Relaxed point defects in ZrNbC2 (P63/mmc)

Each is one defect in a periodic cell, named by the atoms that it adds and removes. Nearby atoms may have rearranged, and its site needn't be the most stable one. Unless it was free, the lattice is the bulk crystal's, which may come from another functional.

Cu in place of one Zr atom (C36CuNb18Zr17), relaxed in r2SCAN:
72
Lattice="-9.6746 0 0 4.8373 -8.3785 0 0 0 10.7226" pbc="T T T"
Zr -3.229 -5.593 0.002
Zr 3.242 -5.62 0.008
Zr -4.836 -2.792 0.019
Zr -1.589 -2.751 0.003
Zr 1.592 -2.761 0.008
Zr -6.458 0 0.002
Zr -3.177 0 0.003
C -0.002 -7.451 1.373
C -3.223 -7.447 1.426
C -4.835 -4.667 1.385
C -1.617 -4.654 1.373
C 1.617 -4.652 1.376
C -6.459 -1.854 1.385
C -3.212 -1.854 1.385
C 3.194 -7.436 1.456
C -0.006 -1.895 1.456
Nb -4.843 -6.536 2.641
Nb -1.6 -6.51 2.648
Nb -8.082 -0.927 2.641
Nb -1.605 -0.926 2.648
Nb 1.588 -6.506 2.664
Nb -0.003 -3.75 2.664
Nb -6.453 -3.725 2.675
Nb -3.222 -3.726 2.671
Nb -4.838 -0.927 2.671
C -3.229 -7.45 3.989
C -0.003 -7.455 3.988
C 3.221 -7.448 3.998
C -4.84 -4.662 3.984
C -1.62 -4.654 3.988
C 1.616 -4.653 3.993
C -6.457 -1.861 3.984
C -3.222 -1.86 3.985
C -0.002 -1.864 3.998
Zr -3.23 -5.592 5.36
Zr -0.002 -5.587 5.369
Zr 3.226 -5.592 5.366
Zr -4.841 -2.795 5.364
Zr -1.612 -2.789 5.364
Zr 1.607 -2.789 5.366
Zr -6.458 -0.002 5.36
Zr -3.222 -0.001 5.364
Zr -0.003 -0.002 5.361
C -4.839 -6.521 6.73
C -1.617 -6.519 6.744
C 1.617 -6.521 6.747
C -6.455 -3.727 6.744
C -3.223 -3.73 6.74
C -0.002 -3.718 6.747
C -8.066 -0.93 6.73
C -4.842 -0.927 6.74
C -1.615 -0.933 6.728
Nb -3.237 -7.454 8.073
Nb 0.003 -7.451 8.056
Nb 3.233 -7.458 8.079
Nb -1.614 -4.65 8.056
Nb 1.618 -4.652 8.065
Nb -4.838 -4.637 8.076
Nb -6.435 -1.871 8.076
Nb -3.249 -1.876 8.066
Nb -0.005 -1.849 8.079
C -4.835 -6.505 9.288
C -1.613 -6.517 9.34
C 1.627 -6.523 9.347
C 0.002 -3.708 9.347
C -1.646 -0.95 9.273
C -8.051 -0.934 9.288
C -6.454 -3.726 9.358
C -3.221 -3.726 9.354
C -4.838 -0.926 9.354
Cu -4.504 -8.19 10.593
Zr 0.006 -5.582 10.712

Cu in place of one Nb atom (C36CuNb17Zr18), relaxed in r2SCAN:
72
Lattice="-9.6746 0 0 4.8373 -8.3785 0 0 0 10.7226" pbc="T T T"
Zr 4.815 -8.377 0.015
Zr -3.228 -5.587 0.015
Zr 3.215 -5.606 0.015
C 3.147 -7.493 1.344
C -3.191 -7.453 1.414
C -0.007 -7.447 1.368
C 1.631 -4.663 1.393
C -4.825 -4.623 1.414
C -1.602 -4.649 1.389
C -6.444 -1.858 1.375
C -3.228 -1.868 1.368
C 0.002 -1.842 1.393
Nb 1.646 -6.563 2.682
Nb -1.571 -6.517 2.682
Cu -4.407 -6.268 2.682
Nb -6.446 -3.714 2.682
Nb -3.205 -3.688 2.682
Nb 0.019 -3.713 2.681
Nb -8.052 -0.933 2.682
Nb -4.82 -0.921 2.682
Nb -1.636 -0.879 2.682
C -3.191 -7.452 3.951
C 3.147 -7.493 4.02
C -0.007 -7.447 3.996
C 1.631 -4.663 3.97
C -4.824 -4.623 3.951
C -1.603 -4.649 3.975
C -6.443 -1.858 3.989
C -3.228 -1.868 3.996
C 0.002 -1.841 3.97
Zr 4.815 -8.376 5.348
Zr -3.228 -5.587 5.349
Zr 3.216 -5.606 5.348
Zr 0 -5.585 5.37
Zr -4.841 -2.794 5.376
Zr -1.612 -2.793 5.37
Zr 1.612 -2.793 5.373
Zr -6.452 -0.003 5.376
Zr -3.251 -0.015 5.39
C -4.839 -6.518 6.713
C -1.619 -6.517 6.74
C 1.607 -6.525 6.746
C -6.447 -3.732 6.734
C -3.229 -3.73 6.74
C -0.001 -3.724 6.736
C -8.068 -0.925 6.734
C -1.623 -0.932 6.746
C -4.854 -0.94 6.751
Nb -3.235 -7.455 8.044
Nb -0.012 -7.44 8.043
Nb 3.228 -7.446 8.043
Nb -4.849 -4.66 8.044
Nb -1.615 -4.656 8.044
Nb 1.609 -4.648 8.043
Nb -6.48 -1.879 8.043
Nb -3.224 -1.876 8.043
Nb 0.005 -1.868 8.043
C -1.62 -6.517 9.347
C 1.607 -6.525 9.34
C -3.229 -3.73 9.347
C -4.854 -0.94 9.336
C -1.623 -0.932 9.34
C -4.839 -6.518 9.373
C -6.447 -3.732 9.352
C -0.001 -3.724 9.351
C -8.068 -0.924 9.352
Zr 0 -5.585 10.716
Zr -4.841 -2.794 10.711
Zr -1.612 -2.793 10.716
Zr 1.612 -2.793 10.713
Zr -6.452 -0.003 10.711
Zr -3.251 -0.015 10.696

Cu in place of one C atom (C35CuNb18Zr18), relaxed in r2SCAN:
72
Lattice="-9.6746 0 0 4.8373 -8.3785 0 0 0 10.7226" pbc="T T T"
Zr -3.218 -5.582 0.02
Zr 0 -5.582 0.002
Zr 3.218 -5.582 0.02
Zr -4.837 -2.77 0.042
Zr -1.609 -2.795 0.002
Zr 1.609 -2.795 0.002
Zr -6.43 -0.011 0.042
Zr -3.244 -0.011 0.042
Zr 0 -0.008 0.02
C -3.224 -7.448 1.383
C 0 -7.442 1.379
C 3.224 -7.448 1.383
C -4.837 -4.653 1.383
C -1.62 -4.659 1.372
C 1.62 -4.659 1.372
C -6.454 -1.865 1.379
C -3.22 -1.865 1.379
C 0 -1.854 1.372
Nb -4.837 -6.517 2.676
Nb -1.607 -6.527 2.668
Nb 1.607 -6.527 2.668
Nb -6.443 -3.714 2.668
Nb -3.232 -3.714 2.668
Nb 0 -3.724 2.651
Nb -8.05 -0.93 2.668
Nb -4.837 -0.931 2.689
Nb -1.624 -0.93 2.668
C -3.228 -7.446 3.982
C 0 -7.448 3.979
C 3.228 -7.446 3.982
C -4.837 -4.659 3.982
C -1.61 -4.653 3.959
C 1.61 -4.653 3.959
C -6.449 -1.862 3.979
C -3.225 -1.862 3.979
C 0 -1.865 3.959
Zr -3.146 -5.54 5.255
Zr 3.146 -5.54 5.255
Zr 0 -0.091 5.255
Zr -1.619 -8.375 5.354
Zr 1.619 -8.375 5.354
Zr 0 -5.591 5.357
Zr -8.058 -2.79 5.357
Zr -4.837 -2.801 5.354
Zr -1.617 -2.79 5.357
C -1.6 -6.513 6.731
C 1.6 -6.513 6.731
C -6.459 -3.715 6.731
C -3.215 -3.715 6.731
C 0 -3.724 6.73
C -8.059 -0.944 6.731
C -4.837 -0.931 6.728
C -1.615 -0.944 6.731
Cu -4.837 -6.517 6.936
Nb 0 -7.475 8.033
Nb -1.63 -4.665 8.018
Nb 1.63 -4.665 8.018
Nb -6.426 -1.848 8.033
Nb -3.249 -1.848 8.033
Nb 0 -1.841 8.018
Nb -3.051 -7.548 8.159
Nb 3.051 -7.548 8.159
Nb -4.837 -4.454 8.159
C -4.837 -6.517 9.108
C 0 -3.724 9.322
C -1.597 -6.521 9.378
C 1.597 -6.521 9.378
C -6.454 -3.708 9.378
C -3.22 -3.708 9.378
C -8.051 -0.943 9.378
C -4.837 -0.931 9.38
C -1.624 -0.943 9.378
